Relaxed structures from a DFT study of Te on O's site in SiO2 (P3221)

They can include metastable forms and reference structures, such as a clean host or a free molecule. Learned potentials proposed many of the starting structures, and made any amorphous part.

A periodic cell (O95Si48Te, charge +1, net moment 1 μB), relaxed in HSE06:
144
Lattice="-12.4556 4.3147 0 -2.4911 -12.9442 0 7.4733 4.3147 10.9336" pbc="T T T"
Si -8.7 -6.373 0.008
Si -11.198 -2.073 0.017
Si -6.25 -2.054 0
O -4.734 -10.496 0.524
Te -12.17 3.294 0.473
O -7.277 -6.123 0.712
O -2.291 -6.054 0.718
O -7.13 2.498 0.661
O -12.183 -6.011 0.773
O -9.8 -1.787 0.753
O -4.852 -1.782 0.75
O -2.23 -11.011 1.04
O -2.462 -2.785 1.033
O -9.748 -6.897 1.123
O -4.78 -6.797 1.077
O -12.282 -2.574 1.098
O -7.316 -2.518 1.106
O -9.518 1.634 1.155
O -4.68 1.802 1.158
Si -3.694 -10.841 1.701
Si -6.199 -6.59 1.815
Si -1.237 -6.591 1.813
Si -3.797 -2.315 1.836
Si -8.712 -2.243 1.848
Si -6.118 2.043 1.842
Si -11.141 -6.585 1.864
Si -10.85 1.847 2.003
O -1.58 0.67 2.37
O -11.706 -7.959 2.518
O -6.646 -7.973 2.512
O -1.765 -7.949 2.491
O -11.567 0.513 2.477
O -6.611 0.679 2.547
O -9.172 -3.608 2.559
O -4.307 -3.611 2.608
O -3.686 -9.697 2.831
O -8.545 -1.069 2.944
O -3.436 -1.131 2.855
O -10.957 -5.483 3.019
O -6.104 -5.466 2.969
O -1.057 -5.471 2.965
O -6.043 3.21 2.952
O -10.736 2.912 3.184
Si -2.504 -0.008 3.525
Si -2.7 -8.663 3.59
Si -0.091 -4.39 3.647
Si -7.57 -8.644 3.654
Si -5.205 -4.361 3.711
Si -10.05 -4.336 3.693
Si -7.575 0.003 3.656
Si -10.009 4.261 3.72
O -3.429 1.117 4.195
O -0.972 -3.206 4.278
O 1.277 0.908 4.266
O -8.499 1.154 4.32
O -3.585 -7.579 4.382
O -8.473 -7.53 4.389
O -11.007 -3.258 4.412
O -6.152 -3.286 4.444
O -1.766 -9.47 4.624
O -1.553 -0.681 4.636
O -4.221 -5.052 4.783
O -9.068 -4.994 4.787
O 0.852 -5.037 4.773
O -6.688 -0.73 4.79
O -4.15 3.579 4.76
O -9.013 3.73 4.867
Si 1.22 2.124 5.335
Si -1.119 -2.039 5.391
Si -3.631 2.189 5.382
Si -8.621 -6.367 5.497
Si -3.688 -6.4 5.48
Si 1.327 -6.394 5.502
Si -6.214 -2.09 5.525
Si -8.596 2.286 5.474
O 2.728 2.291 5.855
O -2.244 -6.111 6.133
O 0.29 -1.8 6.124
O -7.15 2.499 6.132
O -2.239 2.455 6.141
O -7.214 -6.109 6.24
O -4.76 -1.859 6.179
O -9.719 -1.813 6.232
O -4.703 1.59 6.43
O -2.226 -2.456 6.483
O -4.715 -6.843 6.645
O 0.245 -6.813 6.611
O 2.78 -2.506 6.573
O 0.252 1.756 6.567
O -7.237 6.157 6.598
O -7.242 -2.515 6.693
Si 3.712 2.109 7.108
Si -6.08 1.932 7.186
Si -6.127 -6.53 7.346
Si -1.19 -6.543 7.277
Si -3.623 -2.245 7.253
Si 1.345 -2.234 7.263
Si -1.171 2.034 7.273
Si -8.674 -2.258 7.376
O -6.671 0.619 7.895
O 3.608 3.512 7.906
O -1.661 -7.914 7.972
O -3.987 -3.632 8.01
O 0.84 -3.573 8.006
O -1.63 0.694 8.033
O 3.297 0.869 8.047
O 3.284 -7.926 8.115
O -4.123 5.092 8.123
O 1.476 -1.036 8.332
O -5.825 3.062 8.296
O -1.052 3.233 8.344
O -1.072 -5.362 8.37
O -5.965 -5.323 8.422
O -3.518 -1.08 8.363
O 3.907 -5.417 8.494
Si 2.042 -8.589 8.902
Si -4.97 -4.251 9.117
Si -0.137 -4.264 9.09
Si -7.579 0.036 9.092
Si -2.609 0.015 9.119
Si 2.364 0.067 9.09
Si -5.077 4.228 9.077
Si -0.114 4.322 9.061
O 1.219 -7.468 9.7
O -6.241 5.185 9.677
O -1.041 5.453 9.745
O -1.093 -3.163 9.773
O -5.855 -3.071 9.785
O 3.965 -3.145 9.78
O -3.558 1.135 9.789
O 1.378 1.102 9.828
O 5.07 3.264 9.968
O 0.756 -4.958 10.244
O -6.572 -0.572 10.199
O 3.308 -0.64 10.194
O 0.777 3.628 10.21
O -4.162 -5.017 10.304
O -1.739 -0.681 10.285
O -4.21 3.637 10.293
Si 5.776 2.026 10.665
Si 1.247 -6.353 10.872
Si 3.776 -2.007 10.91
Si -6.08 -1.921 10.908
Si -1.081 6.549 10.914

A periodic cell (O95Si48Te), relaxed in HSE06:
144
Lattice="-12.4556 4.3147 0 -2.4911 -12.9442 0 7.4733 4.3147 10.9336" pbc="T T T"
Si -8.635 -6.437 -0.001
Si -1.165 -2.077 -0.001
Si -3.632 -6.308 0.077
Si -11.2 -2.142 0.102
O -12.085 -6.575 0.427
O -4.714 -10.488 0.635
O -7.208 -6.128 0.671
O -4.666 -1.753 0.651
O -12.21 2.538 0.723
O -7.263 2.541 0.669
O -9.774 -1.955 0.814
O -2.29 -5.904 0.871
O -7.178 -2.354 1.009
O -2.2 -11.106 1.123
O -4.729 -6.812 1.14
O -2.229 -2.543 1.123
O -9.739 1.743 1.092
O -4.744 1.857 1.082
O -9.616 -7.005 1.158
O -12.331 -2.518 1.178
Si -11.128 -6.883 1.686
Si -3.663 -10.9 1.782
Si -6.159 -6.546 1.824
Si -8.548 -2.193 1.818
Si -3.654 -2.235 1.811
Si -11.155 2.001 1.822
Si -6.168 2.12 1.778
Si -1.252 -6.519 1.941
O -11.625 -8.227 2.429
O -6.617 -7.908 2.546
O 0.778 -3.689 2.481
O -4.194 -3.563 2.549
O -1.616 0.674 2.505
O -6.603 0.766 2.522
O -1.861 -7.869 2.574
O -8.71 -3.56 2.655
O -3.647 -9.731 2.89
O -6.059 -5.363 2.913
O -3.526 -1.066 2.913
O -8.498 -0.965 2.856
O -6.047 3.284 2.882
O 1.428 -1.238 3.021
O -0.999 -5.477 3.143
Te -11.663 -5.065 3.169
Si -7.598 -8.591 3.625
Si -2.592 0.034 3.622
Si -7.55 0.079 3.622
Si -10.087 4.226 3.646
Si -2.759 -8.642 3.67
Si -5.132 -4.277 3.654
Si -0.093 -4.273 3.708
Si -9.635 -4.033 3.879
O -8.559 -7.479 4.284
O -1.058 -3.145 4.331
O 1.432 1.062 4.286
O -3.522 1.169 4.285
O -3.695 -7.555 4.392
O -6.07 -3.196 4.392
O -8.483 1.161 4.362
O -10.284 -2.758 4.608
O -6.628 -0.654 4.72
O -1.884 -9.404 4.797
O -4.218 -5.007 4.767
O -1.713 -0.649 4.788
O -4.224 3.642 4.776
O -9.139 3.655 4.816
O -8.762 -4.906 4.899
O 0.892 -4.799 4.876
Si 1.196 2.175 5.444
Si -3.707 2.272 5.449
Si -8.606 -6.399 5.477
Si -3.698 -6.357 5.472
Si -6.224 -2.013 5.478
Si -1.228 -2.02 5.476
Si -8.653 2.285 5.504
Si 1.462 -6.087 5.653
O -2.225 -6.077 6.06
O -7.198 -6.4 6.23
O -4.821 -1.781 6.227
O 0.183 -1.75 6.201
O -2.318 2.531 6.218
O -7.256 2.54 6.258
O 2.55 2.473 6.264
O 0.255 -6.82 6.443
O -7.373 -2.395 6.543
O 0.115 1.622 6.509
O -4.78 1.747 6.532
O -7.326 6.169 6.461
O -2.318 -2.521 6.56
O 2.698 -2.498 6.573
O -4.653 -6.816 6.685
O 2.623 -5.679 6.683
Si -1.161 -6.551 7.176
Si -3.728 -2.276 7.303
Si 1.284 -2.217 7.281
Si -6.151 2.038 7.317
Si -1.233 2.017 7.298
Si 3.745 2.051 7.254
Si -6.106 -6.694 7.358
Si -8.661 -2.145 7.475
O -1.68 -7.903 7.871
O 3.287 -7.899 7.997
O -4.222 -3.648 7.992
O 0.821 -3.587 7.976
O -6.618 0.668 8.025
O 3.385 0.658 7.982
O -1.751 0.708 8.08
O -3.994 4.886 8.115
O -1.013 -5.416 8.313
O -6.1 -5.477 8.406
O -3.574 -1.141 8.434
O 1.439 -1.069 8.401
O -5.956 3.171 8.446
O -0.972 3.191 8.374
O 3.929 3.205 8.363
O 4.12 -5.507 8.725
Si -0.063 4.345 9.031
Si 2.37 -8.653 9.093
Si -5.182 -4.35 9.087
Si -0.094 -4.329 9.064
Si 2.411 0.01 9.093
Si -2.662 -0.044 9.177
Si -5.019 4.253 9.184
Si -7.415 0.008 9.26
O -6.227 -3.275 9.698
O 1.406 -7.581 9.81
O -1.044 -3.256 9.794
O 1.502 1.156 9.764
O -5.964 5.386 9.831
O -1.019 5.411 9.777
O -3.623 1.014 9.919
O 4.136 -3.19 9.975
O 0.957 3.709 10.108
O -4.249 -5.035 10.216
O 0.865 -5.031 10.151
O 3.316 -0.695 10.223
O 5.799 3.578 10.196
O -1.726 -0.766 10.278
O -6.394 -0.665 10.314
O -4.134 3.561 10.333
Si 1.396 2.349 10.844
Si 1.318 -6.389 10.887
Si -6.137 -2.16 10.864
Si -1.212 6.555 10.904

A periodic cell (O95Si48Te, charge +1, net moment 1 μB), relaxed in DD-r2SCAN (41.7% exact exchange):
144
Lattice="-12.2604 4.2471 0 -2.4521 -12.7414 0 7.3562 4.2471 10.7833" pbc="T T T"
Si -8.548 -6.233 0.019
Si -11.008 -2 0.016
Si -6.15 -1.991 0.013
O -4.624 -10.304 0.49
Te -11.955 3.232 0.484
O -6.967 2.465 0.625
O -7.114 -6.008 0.68
O -11.945 -5.906 0.729
O -2.206 -5.942 0.676
O -9.596 -1.73 0.701
O -4.741 -1.745 0.721
O -2.16 -10.81 1.065
O -4.656 -6.681 1.117
O -2.395 -2.752 1.06
O -12.038 -2.519 1.123
O -7.162 -2.482 1.141
O -9.547 -6.774 1.152
O -9.315 1.63 1.189
O -4.56 1.784 1.187
Si -3.629 -10.668 1.683
Si -10.958 -6.492 1.844
Si -6.09 -6.5 1.806
Si -1.2 -6.49 1.792
Si -3.738 -2.296 1.828
Si -8.573 -2.217 1.828
Si -6.007 1.997 1.828
Si -10.652 1.795 2.012
O -1.585 0.646 2.311
O -1.753 -7.845 2.424
O -11.542 -7.863 2.455
O -6.567 -7.883 2.452
O -9.076 -3.575 2.49
O -4.283 -3.591 2.549
O -11.366 0.464 2.453
O -6.526 0.637 2.49
O -3.655 -9.562 2.832
O -8.441 -1.078 2.947
O -3.404 -1.143 2.871
O -10.825 -5.422 3.019
O -6.039 -5.423 2.991
O -1.06 -5.401 2.96
O -5.976 3.131 2.957
O -10.589 2.847 3.191
Si -2.68 -8.507 3.545
Si -2.491 0.011 3.484
Si -7.481 -8.5 3.615
Si -9.937 -4.254 3.649
Si -0.109 -4.308 3.615
Si -7.483 0.012 3.617
Si -5.163 -4.286 3.683
Si -9.874 4.205 3.678
O -3.412 1.145 4.114
O -0.972 -3.093 4.181
O 1.235 0.939 4.189
O -8.395 1.179 4.236
O -8.368 -7.363 4.304
O -3.55 -7.396 4.286
O -10.878 -3.156 4.329
O -6.097 -3.189 4.367
O -1.756 -9.266 4.605
O -1.543 -0.604 4.615
O -4.109 3.57 4.743
O -8.96 -4.861 4.76
O -4.179 -4.913 4.777
O 0.795 -4.908 4.781
O -6.609 -0.669 4.773
O -8.885 3.717 4.833
Si -1.082 -1.964 5.32
Si 1.216 2.128 5.27
Si -3.559 2.187 5.319
Si -3.615 -6.263 5.416
Si 1.309 -6.266 5.449
Si -8.477 -6.228 5.428
Si -8.445 2.281 5.405
Si -6.113 -2.026 5.467
O 2.73 2.274 5.741
O -2.161 -6.004 6.025
O 0.338 -1.753 6.012
O -2.146 2.43 6.018
O -6.985 2.465 6.008
O -7.056 -5.988 6.121
O -9.523 -1.78 6.119
O -4.646 -1.815 6.064
O -2.142 -2.402 6.433
O -4.573 1.577 6.399
O 2.785 -2.451 6.532
O 0.303 1.748 6.525
O -4.596 -6.735 6.592
O 0.287 -6.706 6.59
O -7.086 6.081 6.552
O -7.087 -2.466 6.658
Si 3.66 2.058 7.014
Si -5.974 1.882 7.095
Si -1.165 -6.452 7.197
Si -6.019 -6.44 7.248
Si -3.551 -2.217 7.158
Si 1.337 -2.214 7.174
Si -1.136 1.992 7.179
Si -8.532 -2.234 7.291
O -6.602 0.573 7.748
O -1.67 -7.819 7.844
O -3.939 -3.604 7.868
O 0.802 -3.556 7.86
O -1.623 0.647 7.884
O 3.221 0.799 7.891
O 3.504 3.414 7.855
O 3.202 -7.83 7.985
O -4.095 4.975 7.96
O -5.78 2.97 8.241
O -5.883 -5.272 8.35
O -1.092 -5.304 8.309
O -3.487 -1.091 8.294
O 1.418 -1.063 8.28
O -1.071 3.15 8.281
O 3.81 -5.352 8.422
Si 1.97 -8.446 8.8
Si -4.905 -4.173 8.996
Si -0.164 -4.184 8.975
Si -7.492 0.049 8.97
Si -2.588 0.027 8.999
Si 2.295 0.072 8.975
Si -5.037 4.167 8.953
Si -0.151 4.264 8.954
O -6.184 5.147 9.507
O 1.168 -7.296 9.551
O -1.096 -3.054 9.612
O -5.78 -2.982 9.623
O 3.875 -3.044 9.619
O -3.52 1.172 9.62
O -1.063 5.413 9.596
O 1.33 1.144 9.657
O 4.958 3.262 9.904
O 3.227 -0.575 10.109
O -6.486 -0.511 10.086
O 0.728 3.624 10.128
O -4.094 -4.886 10.198
O 0.719 -4.825 10.15
O -1.728 -0.612 10.187
O -4.174 3.635 10.185
Si 5.672 2.011 10.535
Si 1.235 -6.214 10.736
Si -5.974 -1.857 10.759
Si 3.728 -1.941 10.773
Si -1.047 6.481 10.775

A periodic cell (O95Si48Te), relaxed in DD-r2SCAN (41.7% exact exchange):
144
Lattice="-12.2604 4.2471 0 -2.4521 -12.7414 0 7.3562 4.2471 10.7833" pbc="T T T"
Si -3.574 -6.194 0.079
Si -11.018 -2.077 0.099
O -11.866 -6.472 0.371
O -4.594 -10.318 0.589
O -7.069 -6.041 0.63
O -4.532 -1.729 0.586
O -7.11 2.501 0.628
O -9.564 -1.912 0.727
O -11.974 2.493 0.671
O -2.207 -5.82 0.813
O -6.999 -2.314 1.027
O -2.127 -10.944 1.145
O -9.44 -6.938 1.144
O -2.145 -2.507 1.148
O -9.546 1.7 1.11
O -4.623 1.854 1.113
O -4.62 -6.704 1.172
O -12.08 -2.449 1.226
Si -10.949 -6.818 1.635
Si -3.598 -10.752 1.76
Si -6.064 -6.469 1.802
Si -8.392 -2.174 1.771
Si -3.587 -2.226 1.781
Si -10.973 1.94 1.793
Si -6.062 2.075 1.76
Si -1.227 -6.426 1.922
O 0.731 -3.672 2.414
O -1.628 0.626 2.441
O -9.041 4.601 2.353
O -6.544 -7.831 2.48
O -1.86 -7.768 2.515
O -4.157 -3.553 2.467
O -6.506 0.713 2.453
O -8.596 -3.544 2.564
O -8.38 -0.986 2.837
O -3.618 -9.614 2.882
O -6.008 -5.318 2.91
O -3.51 -1.09 2.904
O -6.001 3.202 2.89
O 1.375 -1.266 3.01
O -1.038 -5.404 3.137
Te -11.495 -5.037 3.128
Si -7.518 -8.452 3.585
Si -2.748 -8.506 3.625
Si -5.089 -4.208 3.597
Si -2.597 0.035 3.573
Si -7.457 0.083 3.567
Si -9.971 4.155 3.59
Si -0.137 -4.194 3.655
Si -9.506 -3.953 3.801
O -8.448 -7.306 4.196
O -1.082 -3.045 4.235
O 1.354 1.057 4.201
O -8.384 1.192 4.244
O -3.516 1.187 4.191
O -3.671 -7.4 4.308
O -6.011 -3.094 4.277
O -10.163 -2.661 4.459
O -4.191 -4.886 4.738
O -6.568 -0.595 4.708
O -1.888 -9.234 4.769
O 0.836 -4.673 4.837
O -1.734 -0.593 4.765
O -9.019 3.645 4.769
O -4.201 3.621 4.756
O -8.655 -4.767 4.865
Si -8.461 -6.257 5.403
Si -3.644 -6.232 5.402
Si -6.121 -1.96 5.402
Si -1.211 -1.959 5.404
Si 1.166 2.145 5.376
Si -8.511 2.277 5.413
Si -3.656 2.253 5.379
Si 1.441 -5.962 5.556
O -2.167 -5.968 5.95
O -7.035 -6.261 6.094
O -4.698 -1.757 6.092
O 0.216 -1.706 6.074
O -7.1 2.501 6.12
O -2.251 2.49 6.095
O 2.532 2.419 6.157
O 0.281 -6.715 6.37
O -7.167 6.084 6.42
O 2.635 -5.589 6.538
O -2.239 -2.485 6.517
O 2.693 -2.456 6.503
O -7.203 -2.382 6.501
O 0.136 1.577 6.461
O -4.668 1.709 6.491
O -4.547 -6.714 6.632
Si -1.141 -6.475 7.069
Si -3.669 -2.269 7.203
Si 1.267 -2.207 7.168
Si -6.063 1.974 7.216
Si -1.224 1.957 7.204
Si 3.691 1.989 7.163
Si -6.011 -6.616 7.252
Si -8.519 -2.143 7.373
O -1.686 -7.829 7.71
O 3.193 -7.815 7.849
O -4.198 -3.639 7.842
O 0.776 -3.584 7.797
O 3.315 0.588 7.84
O -6.568 0.607 7.871
O -1.778 0.652 7.94
O -3.994 4.754 7.934
O -1.021 -5.389 8.24
O -6.035 -5.454 8.344
O 1.388 -1.108 8.325
O -0.993 3.099 8.302
O 3.828 3.105 8.301
O -3.569 -1.172 8.36
O -5.917 3.066 8.377
O 4.013 -5.467 8.643
Si -0.119 -4.265 8.925
Si -0.091 4.273 8.898
Si 2.294 -8.52 8.974
Si -5.136 -4.296 8.966
Si 2.343 -0.001 8.966
Si -4.989 4.179 9.048
Si -2.675 -0.052 9.06
Si -7.345 -0.002 9.129
O -6.162 -3.205 9.543
O 1.35 -7.42 9.646
O -1.052 -3.16 9.598
O 1.454 1.176 9.576
O -1.031 5.359 9.605
O -5.908 5.338 9.652
O 4.022 -3.115 9.799
O -3.621 1.027 9.761
O 0.835 -4.9 10.04
O 0.927 3.694 9.99
O -4.204 -4.926 10.11
O 3.228 -0.646 10.13
O 5.683 3.564 10.096
O -1.743 -0.724 10.18
O -6.326 -0.628 10.196
O -4.098 3.549 10.211
Si 1.31 -6.255 10.738
Si -6.038 -2.115 10.712
Si 1.399 2.335 10.678
Si -1.144 -2.08 10.772
Si 6.218 2.223 10.78
Si -1.185 6.466 10.755

A periodic cell (O95Si48Te, charge +1, net moment 1 μB), relaxed in r2SCAN:
144
Lattice="-12.2978 4.2601 0 -2.4596 -12.7802 0 7.3787 4.2601 10.8319" pbc="T T T"
Si -8.563 -6.24 0.014
Si -11.032 -1.993 0.01
Si -6.161 -1.99 0.013
O -4.613 -10.324 0.473
Te -11.961 3.266 0.492
O -6.96 2.48 0.603
O -7.105 -6.012 0.659
O -2.183 -5.954 0.651
O -11.952 -5.915 0.7
O -9.593 -1.72 0.675
O -4.727 -1.744 0.704
O -2.141 -10.843 1.098
O -4.641 -6.719 1.147
O -2.365 -2.769 1.091
O -12.042 -2.534 1.148
O -9.546 -6.803 1.174
O -7.155 -2.508 1.167
O -9.314 1.627 1.219
O -4.547 1.778 1.21
Si -3.637 -10.706 1.697
Si -10.984 -6.522 1.844
Si -6.101 -6.532 1.814
Si -1.194 -6.517 1.796
Si -3.74 -2.316 1.837
Si -8.592 -2.235 1.832
Si -6.019 1.991 1.834
Si -10.683 1.796 2.024
O -1.6 0.627 2.313
O -11.583 -7.913 2.436
O -6.595 -7.936 2.439
O -1.756 -7.894 2.411
O -9.115 -3.616 2.469
O -4.297 -3.64 2.529
O -11.393 0.438 2.455
O -6.547 0.608 2.477
O -3.686 -9.603 2.869
O -3.441 -1.167 2.918
O -10.886 -5.456 3.047
O -6.077 -5.463 3.029
O -1.085 -5.428 2.989
O -8.486 -1.103 2.983
O -6.017 3.121 2.989
O 1.652 -1.416 3.234
Si -2.518 0.01 3.511
Si -7.518 -8.526 3.63
Si -2.695 -8.526 3.561
Si -0.121 -4.317 3.633
Si -7.515 0.009 3.632
Si -9.987 -4.266 3.658
Si -5.188 -4.301 3.697
Si -9.913 4.221 3.692
O -3.455 1.164 4.121
O -0.997 -3.08 4.174
O 1.227 0.966 4.192
O -8.437 1.194 4.239
O -8.423 -7.369 4.297
O -3.582 -7.391 4.278
O -10.941 -3.144 4.316
O -6.136 -3.179 4.355
O -1.761 -9.256 4.654
O -1.559 -0.576 4.669
O -4.195 -4.894 4.824
O 0.783 -4.893 4.833
O -9.001 -4.846 4.798
O -6.627 -0.643 4.815
O -4.127 3.612 4.787
O -8.909 3.753 4.863
Si -1.081 -1.961 5.347
Si -3.565 2.21 5.349
Si 1.23 2.153 5.299
Si -3.62 -6.268 5.439
Si -8.504 -6.235 5.448
Si -8.463 2.298 5.428
Si 1.313 -6.277 5.471
Si -6.124 -2.024 5.487
O 2.765 2.303 5.754
O -2.142 -6.013 6.032
O 0.364 -1.747 6.021
O -6.978 2.487 6.013
O -2.122 2.454 6.019
O -7.056 -5.993 6.12
O -9.527 -1.781 6.116
O -4.633 -1.812 6.064
O -2.121 -2.429 6.489
O -4.557 1.589 6.467
O -4.587 -6.767 6.637
O 0.311 -6.746 6.641
O 2.82 -2.461 6.584
O 0.333 1.75 6.579
O -7.085 6.092 6.604
O -7.082 -2.49 6.702
Si -5.992 1.884 7.133
Si 3.677 2.047 7.053
Si -1.164 -6.486 7.231
Si -3.557 -2.237 7.19
Si 1.346 -2.234 7.208
Si -1.134 1.989 7.21
Si -6.038 -6.477 7.271
Si -8.552 -2.254 7.315
O -6.63 0.547 7.758
O -1.686 -7.874 7.857
O -3.963 -3.647 7.879
O 0.804 -3.604 7.868
O -1.634 0.617 7.887
O 3.228 0.748 7.894
O 3.491 3.388 7.94
O 3.21 -7.884 7.995
O -4.119 4.948 7.952
O -5.845 2.962 8.318
O -1.1 3.136 8.347
O -5.926 -5.315 8.409
O -1.115 -5.341 8.37
O -3.521 -1.116 8.354
O 1.391 -1.094 8.35
O 3.799 -5.386 8.47
Si 1.971 -8.471 8.85
Si -4.935 -4.192 9.035
Si -0.173 -4.199 9.014
Si -7.53 0.048 9.004
Si -2.606 0.026 9.035
Si 2.288 0.064 9.016
Si -5.071 4.181 8.993
Si -0.167 4.273 8.998
O -6.22 5.198 9.524
O 1.154 -7.29 9.571
O -5.825 -2.981 9.643
O -1.116 -3.044 9.629
O 3.86 -3.041 9.637
O -3.548 1.194 9.638
O -1.093 5.442 9.622
O 1.315 1.168 9.671
O 4.98 3.321 10.007
O -6.513 -0.488 10.145
O 0.72 -4.808 10.22
O -1.731 -0.585 10.249
O 3.227 -0.554 10.181
O -4.193 3.675 10.246
O 0.725 3.663 10.199
O -4.104 -4.876 10.261
Si 5.714 2.042 10.601
Si 1.245 -6.22 10.784
Si -5.989 -1.852 10.803
Si 3.745 -1.943 10.822
Si -1.045 6.507 10.825

A periodic cell (O95Si48Te), relaxed in r2SCAN:
144
Lattice="-12.2978 4.2601 0 -2.4596 -12.7802 0 7.3787 4.2601 10.8319" pbc="T T T"
Si -3.584 -6.205 0.078
Si -11.041 -2.062 0.092
O -11.881 -6.485 0.34
O -4.579 -10.336 0.576
O -7.069 -6.05 0.618
O -4.512 -1.729 0.566
O -7.104 2.517 0.611
O -9.557 -1.897 0.69
O -11.979 2.51 0.651
O -2.184 -5.833 0.784
O -6.983 -2.341 1.062
O -9.547 1.688 1.139
O -4.607 1.855 1.148
O -2.107 -10.986 1.179
O -9.448 -6.983 1.156
O -4.609 -6.735 1.203
O -2.12 -2.52 1.179
O -12.082 -2.452 1.255
Si -10.98 -6.852 1.631
Si -3.603 -10.794 1.775
Si -6.078 -6.5 1.815
Si -8.407 -2.193 1.774
Si -3.588 -2.244 1.79
Si -10.999 1.934 1.802
Si -6.073 2.073 1.774
Si -1.222 -6.451 1.925
O -9.079 4.585 2.338
O 0.727 -3.71 2.406
O -1.639 0.601 2.438
O -6.523 0.685 2.446
O -6.567 -7.885 2.474
O -1.872 -7.811 2.5
O -8.635 -3.591 2.544
O -4.165 -3.598 2.456
O -3.65 -9.66 2.922
O -3.547 -1.111 2.942
O -8.421 -1.011 2.87
O -6.046 3.196 2.931
O -6.046 -5.353 2.95
O 1.358 -1.289 3.045
Te -11.561 -5.073 3.133
O -1.069 -5.432 3.168
Si -7.554 -8.476 3.607
Si -2.765 -8.528 3.644
Si -5.11 -4.221 3.614
Si -2.621 0.034 3.595
Si -7.488 0.082 3.585
Si -10.012 4.167 3.604
Si -0.155 -4.203 3.67
Si -9.565 -3.97 3.799
O -8.492 -7.303 4.198
O -1.114 -3.034 4.23
O 1.33 1.067 4.206
O -8.432 1.213 4.237
O -3.554 1.206 4.194
O -3.7 -7.402 4.312
O -6.045 -3.08 4.266
O -10.242 -2.649 4.417
O -1.892 -9.235 4.814
O -4.205 -4.871 4.788
O -6.595 -0.567 4.762
O -1.749 -0.568 4.816
O -9.046 3.686 4.805
O -4.221 3.658 4.806
O -8.705 -4.746 4.908
O 0.821 -4.656 4.88
Si -8.479 -6.255 5.427
Si -3.65 -6.24 5.434
Si -6.126 -1.957 5.426
Si -1.21 -1.956 5.432
Si 1.181 2.16 5.403
Si -8.527 2.295 5.433
Si -3.662 2.269 5.409
Si 1.445 -5.973 5.567
O -2.152 -5.976 5.97
O -7.019 -6.243 6.083
O -4.675 -1.751 6.09
O 0.244 -1.703 6.08
O -7.089 2.52 6.118
O -2.228 2.509 6.102
O 2.572 2.439 6.168
O 0.306 -6.749 6.42
O 2.684 -5.603 6.517
O 0.168 1.574 6.517
O -7.15 6.092 6.486
O -2.215 -2.508 6.576
O 2.733 -2.469 6.556
O -7.182 -2.415 6.558
O -4.652 1.704 6.554
O -4.537 -6.746 6.686
Si -1.137 -6.508 7.11
Si -3.673 -2.287 7.237
Si 1.28 -2.226 7.2
Si -6.078 1.97 7.25
Si -1.22 1.952 7.239
Si 3.715 1.984 7.204
Si -6.028 -6.641 7.277
Si -8.535 -2.164 7.396
O -1.69 -7.887 7.728
O 0.782 -3.629 7.807
O 3.195 -7.864 7.859
O -4.222 -3.675 7.857
O -6.602 0.58 7.881
O 3.325 0.559 7.858
O -4.036 4.744 7.928
O -1.784 0.622 7.951
O -1.04 -5.429 8.31
O -6.078 -5.493 8.405
O -3.604 -1.192 8.42
O 1.371 -1.133 8.388
O -5.97 3.056 8.442
O -1.019 3.089 8.37
O 3.821 3.097 8.371
O 3.993 -5.499 8.693
Si -0.1 4.282 8.943
Si 2.292 -8.541 9.019
Si -5.165 -4.314 9.008
Si -0.126 -4.276 8.967
Si 2.337 -0.002 9.008
Si -2.695 -0.051 9.102
Si -5.025 4.196 9.082
Si -7.391 -0.004 9.164
O -6.207 -3.208 9.576
O -1.072 -3.142 9.609
O 1.434 1.198 9.593
O -1.056 5.388 9.629
O 1.335 -7.418 9.67
O -5.955 5.376 9.672
O 3.998 -3.109 9.812
O -3.654 1.054 9.781
O 0.836 -4.877 10.116
O 0.927 3.732 10.065
O -4.219 -4.922 10.173
O 3.228 -0.616 10.204
O 5.702 3.611 10.167
O -1.755 -0.696 10.253
O -6.36 -0.609 10.256
O -4.112 3.598 10.266
Si 1.413 2.349 10.728
Si 1.322 -6.258 10.793
Si -6.055 -2.114 10.76
Si -1.143 -2.076 10.818
Si 6.245 2.243 10.829
Si -1.181 6.491 10.805
